Relaxed structures: Pa-3 PtAs2(110) on I-42d CuInTe2(110)

2 cells of PtAs2(110) on 2 of CuInTe2(110), with [1-10] along [1-10]; the film is strained by +3.5% and +3.5% in the plane and −2.2% along its normal. The learned potential PET-MAD placed the film on the substrate, for up to three pairs of terminations. DFT then relaxed up to 6 Å on each side of the interface, with the rest of the substrate held and the rest of the film rigid, and the same atoms of each slab alone.

The interface (88 As, 22 Cu, 22 In, 44 Pt and 44 Te atoms), relaxed in r2SCAN+rVV10:
220
Lattice="5.0725 7.1672 0 -10.1268 7.1672 0 0 0 60.48" pbc="T T F"
Te -5.306 6.181 7.249
Te 2.293 6.181 7.249
Te -0.016 2.795 7.359
Te -2.543 9.963 7.359
Cu -5.442 3.858 8.169
Cu 2.158 3.858 8.169
In -3.055 7.349 8.182
In 4.545 7.349 8.182
Cu -6.12 7.069 9.512
Cu 1.48 7.069 9.512
Te -6.368 9.681 9.577
Te 1.232 9.681 9.577
In -1.269 3.646 9.707
In -3.797 10.814 9.707
Te -8.665 6.422 9.877
Te -1.065 6.421 9.877
Te -4.971 6.36 11.728
Te 2.629 6.36 11.728
Cu -10.125 7.165 11.864
Cu -2.525 7.165 11.864
In -7.586 10.718 11.882
In 0.013 10.718 11.882
Te -0.085 2.565 12.031
Te -2.612 9.732 12.031
Te -1.348 6.149 13.926
Te -3.875 13.316 13.926
Cu -1.264 3.584 14.076
In -6.327 7.167 14.076
In 1.273 7.167 14.076
Cu -3.791 10.751 14.076
Te -3.711 2.81 14.226
Te -6.238 9.977 14.226
Te 0.089 2.81 16.121
Te -2.438 9.977 16.121
In 0 0 16.271
Cu -5.063 3.584 16.271
Cu 2.536 3.584 16.271
In -2.527 7.167 16.271
Te -5.148 6.149 16.422
Te 2.452 6.149 16.422
Te -6.412 9.732 18.316
Te 1.188 9.732 18.316
In -1.264 3.584 18.466
Cu -6.327 7.167 18.466
Cu 1.273 7.167 18.466
In -3.791 10.751 18.466
Te -8.774 6.394 18.617
Te -1.174 6.394 18.617
Te -4.974 6.394 20.511
Te 2.625 6.394 20.511
Cu 0 0 20.662
In -5.063 3.584 20.662
In 2.536 3.584 20.662
Cu -2.527 7.167 20.662
Te -0.085 2.565 20.812
Te -2.612 9.732 20.812
Te -1.348 6.149 22.706
Te -3.875 13.316 22.706
Cu -1.264 3.584 22.857
In -6.327 7.167 22.857
In 1.273 7.167 22.857
Cu -3.791 10.751 22.857
Te -3.711 2.81 23.007
Te -6.238 9.977 23.007
Te 0.07 2.786 24.889
Te -2.426 9.987 24.864
Cu -5.068 3.595 25.042
Cu 2.482 3.604 24.994
In -10.071 7.141 25.117
In -2.496 7.185 25.069
Te 2.487 6.145 25.175
Te -5.118 6.15 25.201
Te -6.497 9.721 27.012
Te 1.146 9.73 27.094
In -1.355 3.636 27.166
Cu 1.327 7.187 27.2
In -3.897 10.668 27.157
Cu -6.281 7.179 27.255
Te -1.107 6.41 27.412
Te -8.696 6.306 27.468
Te 2.734 6.411 29.205
Te -4.895 6.49 29.294
Te -2.554 9.542 29.331
Te 0.017 2.568 29.364
In -4.687 3.646 29.606
In -7.216 10.535 29.633
Cu -9.883 7.108 29.727
Cu -2.25 6.928 29.83
As -7.706 8 30.734
As -2.405 4.692 30.757
As -0.562 7.356 31.645
As -5.523 10.997 31.704
Pt -0.643 3.348 31.814
As 4.411 6.282 31.8
Pt -5.811 6.815 31.791
Pt 1.957 6.811 31.751
Pt -3.067 10.466 31.801
As -0.654 9.833 31.871
As -2.527 1.915 32.74
As 1.319 1.905 32.661
As -3.735 5.505 32.662
As -7.598 5.477 32.848
Pt -4.383 3.258 33.841
As -0.527 4.703 33.81
As 1.813 5.452 33.769
Pt -9.483 6.87 33.841
Pt -1.871 6.859 33.787
As -5.617 8.243 33.773
As -3.257 9.008 33.765
Pt -6.92 10.436 33.773
As -1.316 1.086 34.735
As -6.344 4.648 34.784
As -0.009 8.22 34.9
As -5.081 11.805 34.903
As 1.897 2.724 35.856
Pt -0.612 3.287 35.876
As -3.104 3.851 35.873
As -3.17 6.307 35.868
Pt -5.676 6.868 35.877
Pt 1.921 6.857 35.866
As -8.172 7.434 35.867
Pt -3.146 10.431 35.868
As 3.869 5.481 36.845
As -1.194 9.064 36.845
As 0.069 5.484 36.955
As -4.995 9.068 36.955
As -0.718 1.884 37.942
Pt -4.414 3.283 37.937
As -5.782 5.467 37.942
Pt -9.477 6.866 37.937
Pt -1.879 6.866 37.939
As 2.021 8.266 37.932
Pt -6.942 10.449 37.939
As -3.042 11.85 37.932
As 1.233 4.666 38.919
As -3.83 8.249 38.919
As -2.56 4.665 39.028
As -7.624 8.248 39.028
Pt -0.614 3.282 40.01
As 4.438 6.301 40.014
Pt -5.678 6.865 40.01
Pt 1.92 6.866 40.01
As -0.598 7.439 40.007
As -0.626 9.884 40.014
Pt -3.143 10.45 40.01
As -5.661 11.023 40.007
As 1.333 1.897 40.991
As -3.73 5.481 40.991
As -2.468 1.901 41.1
As -7.531 5.484 41.1
Pt -4.415 3.282 42.084
As -0.515 4.682 42.078
As 1.818 5.467 42.087
Pt -9.479 6.866 42.084
Pt -1.878 6.866 42.083
As -5.579 8.266 42.078
As -3.245 9.051 42.087
Pt -6.941 10.45 42.083
As -1.303 1.082 43.065
As -6.366 4.666 43.065
As -0.024 8.248 43.174
As -5.087 11.832 43.174
As 1.902 2.717 44.16
Pt -0.616 3.283 44.155
As -3.134 3.855 44.153
As -3.162 6.301 44.16
Pt -5.68 6.867 44.155
Pt 1.922 6.865 44.155
As -8.198 7.439 44.153
Pt -3.141 10.449 44.155
As 3.869 5.481 45.136
As -1.194 9.064 45.136
As 0.069 5.484 45.246
As -4.995 9.068 45.246
As -0.718 1.884 46.233
Pt -4.414 3.283 46.229
As -5.782 5.467 46.233
Pt -9.477 6.866 46.229
Pt -1.879 6.866 46.23
As 2.021 8.266 46.223
Pt -6.942 10.449 46.23
As -3.042 11.85 46.223
As 1.233 4.666 47.21
As -3.83 8.249 47.21
As -2.56 4.665 47.319
As -7.624 8.248 47.319
Pt -0.636 3.277 48.32
As 4.45 6.336 48.332
Pt -5.699 6.86 48.32
Pt 1.933 6.891 48.282
As -0.551 7.48 48.258
As -0.613 9.919 48.332
Pt -3.13 10.475 48.282
As -5.614 11.063 48.258
As 1.29 1.871 49.264
As -3.773 5.454 49.264
As -2.461 1.882 49.488
As -7.525 5.466 49.488
As 1.788 5.385 50.218
As -3.275 8.968 50.218
As -0.56 4.766 50.336
Pt -1.888 6.866 50.255
As -5.623 8.35 50.336
Pt -6.951 10.45 50.255
Pt -4.42 3.286 50.467
Pt -9.484 6.869 50.467
As -1.315 0.963 51.485
As -6.378 4.547 51.485
As -0.022 8.182 51.577
As -5.086 11.765 51.577
Pt -0.699 3.263 52.171
Pt 1.914 6.632 52.231
Pt -5.763 6.846 52.171
Pt -3.149 10.215 52.231
As 1.776 2.806 52.317
As -3.287 6.389 52.317
As -3.022 3.873 52.511
As -8.086 7.457 52.511
As 3.177 4.819 53.244
As -1.887 8.403 53.244

The strained slab of Pa-3 PtAs2(110) alone (88 As and 44 Pt atoms), relaxed in r2SCAN+rVV10:
132
Lattice="5.0725 7.1672 0 -10.1268 7.1672 0 0 0 35.84" pbc="T T F"
As -1.861 5.221 6.73
As -6.924 8.804 6.731
As 4.301 6.277 7.487
As -0.763 9.86 7.486
As -0.516 7.299 7.638
As -5.579 10.883 7.638
Pt -0.558 3.458 7.782
Pt 1.956 6.852 7.81
Pt -5.62 7.041 7.782
Pt -3.108 10.436 7.81
As 1.371 1.938 8.429
As -3.692 5.52 8.429
As -2.479 1.982 8.5
As -7.542 5.566 8.5
Pt -4.408 3.241 9.534
Pt -9.47 6.826 9.533
As 1.889 5.391 9.675
Pt -1.844 6.853 9.724
As -3.175 8.975 9.675
Pt -6.907 10.436 9.725
As -0.469 4.756 9.752
As -5.533 8.339 9.752
As -1.292 1.088 10.497
As -6.355 4.672 10.498
As 0.021 8.255 10.733
As -5.043 11.839 10.732
As 1.882 2.686 11.737
Pt -0.61 3.26 11.709
As -3.128 3.815 11.655
As -3.181 6.27 11.737
Pt -5.674 6.844 11.71
Pt 1.954 6.878 11.696
As -8.191 7.399 11.655
Pt -3.109 10.462 11.696
As -1.178 9.069 12.683
As -6.241 12.652 12.683
As 0.085 5.489 12.792
As -4.979 9.072 12.792
As -0.702 1.888 13.779
Pt -4.398 3.287 13.775
As -5.766 5.472 13.779
Pt -9.461 6.871 13.775
Pt -1.863 6.87 13.776
As 2.037 8.271 13.77
Pt -6.926 10.454 13.776
As -3.026 11.854 13.77
As 1.249 4.67 14.756
As -3.814 8.254 14.756
As -2.544 4.669 14.865
As -7.607 8.253 14.865
Pt -0.598 3.286 15.847
Pt -5.661 6.87 15.847
Pt 1.936 6.871 15.847
As -0.582 7.444 15.844
Pt -3.127 10.455 15.847
As -5.645 11.027 15.844
As 4.454 6.305 15.852
As -0.609 9.889 15.852
As -3.714 5.485 16.828
As -8.778 9.069 16.828
As -2.451 1.905 16.938
As -7.515 5.489 16.938
Pt -4.399 3.287 17.921
As -0.499 4.687 17.915
As 1.834 5.472 17.924
Pt -9.462 6.87 17.921
Pt -1.862 6.871 17.92
As -5.563 8.271 17.915
As -3.229 9.055 17.924
Pt -6.925 10.455 17.92
As -1.287 1.087 18.902
As -6.35 4.67 18.902
As -0.008 8.253 19.011
As -5.071 11.837 19.011
As 1.918 2.722 19.997
Pt -0.6 3.287 19.992
As -3.118 3.86 19.99
As -3.146 6.305 19.997
Pt -5.663 6.871 19.992
Pt 1.938 6.87 19.992
As -8.181 7.444 19.99
Pt -3.125 10.454 19.992
As -1.178 9.069 20.974
As -6.241 12.652 20.974
As 0.085 5.489 21.083
As -4.979 9.072 21.083
As -0.702 1.888 22.07
Pt -4.398 3.287 22.066
As -5.766 5.472 22.07
Pt -9.461 6.871 22.066
Pt -1.863 6.87 22.067
As 2.037 8.271 22.061
Pt -6.926 10.454 22.067
As -3.026 11.854 22.061
As 1.249 4.67 23.047
As -3.814 8.254 23.047
As -2.544 4.669 23.156
As -7.607 8.253 23.156
Pt 1.95 6.896 24.12
As -0.535 7.484 24.095
Pt -3.114 10.479 24.12
As -5.598 11.068 24.095
Pt -0.62 3.281 24.157
As 4.466 6.34 24.169
Pt -5.683 6.865 24.157
As -0.597 9.924 24.169
As 1.306 1.875 25.101
As -3.757 5.459 25.101
As -2.445 1.887 25.326
As -7.509 5.47 25.326
As 1.804 5.389 26.055
Pt -1.872 6.871 26.093
As -3.259 8.973 26.055
Pt -6.935 10.454 26.093
As -0.544 4.771 26.173
As -5.607 8.354 26.173
Pt -4.404 3.29 26.304
Pt -9.468 6.874 26.304
As -1.299 0.968 27.323
As -6.362 4.551 27.323
As -0.006 8.186 27.414
As -5.07 11.77 27.414
Pt -0.683 3.267 28.009
Pt -5.746 6.851 28.009
Pt 1.931 6.636 28.068
Pt -3.133 10.22 28.068
As 1.793 2.81 28.154
As -3.271 6.394 28.154
As -3.006 3.878 28.349
As -8.069 7.462 28.349
As 3.193 4.824 29.081
As -1.871 8.407 29.081
